Computed properties of Ac4Se3SBr4 (I-42m)

Ac4Se3SBr4 was built from AcSBr (P4/nmm; itself a constructed crystal) by replacing 75% of the S by Se in an ordered pattern.

Method
The geometry is from r2SCAN (our DFT code, 590 eV cutoff) under symmetry constraints. Single-point runs followed with the hybrid HSE06 (VASP). Values from PBEsol (our DFT code) follow a separate relaxation.

Computing times, on virtual CPUs of a shared Intel Xeon server
Method | k-points | One run
r2SCAN (our DFT code) | 4×4×4 | 3.9 min on 2 CPUs
PBEsol (our DFT code) | 4×4×4 | 2.8 min on 2 CPUs
r2SCAN-L (VASP) | 4×4×4 | not given
HSE06 (VASP) | 2×2×2 | not given
One run is the wall time to compute the 12-atom cell from scratch, at fixed geometry with those k-points, plus any analysis of its bands, orbitals and charges, which differs between methods.

Spin-orbit coupling is left out of the properties listed below, though the crystal holds Ac. The formation energy's elemental references include the Br2 molecule and the S8 molecule.

Structure
The crystal is tetragonal (I-42m). Its primitive cell in fractional coordinates:
a, b, c = 7.395, 7.395, 9.095 Å; α, β, γ = 113.99°, 113.99°, 90°
Se 0 0 0
Se 0.5 0.5 0
Se 0 0.5 0
S 0.5 0 0
Br 0.25 0.25 0.5
Br 0.75 0.75 0.5
Br 0.2507 0.7507 0.5015
Br 0.7493 0.2493 0.4985
Ac 0.8502 0.8611 0.2112
Ac 0.3611 0.3502 0.2112
Ac 0.6389 0.1389 0.7888
Ac 0.1498 0.6498 0.7888

Properties
Property | r2SCAN | HSE06 | PBEsol
Band gap (eV) | 3.05 | 3.52 | 2.50
Formation energy (eV/atom) | −2.449 | n/a | −2.136
Volume per atom (Å³) | 33.91 | n/a | 32.39
Mean static permittivity | 12.9 | n/a | 13.1
Bulk modulus (GPa) | n/a | n/a | 47

In r2SCAN the gap is indirect; the valence edge is mainly Se p; the conduction edge is mainly Ac d.

Stability
At 0 K, r2SCAN finds no imaginary vibration at the zone centre. Its r2SCAN energy of mixing from AcSBr and AcSeBr in the P4/nmm structure is +4 meV/atom.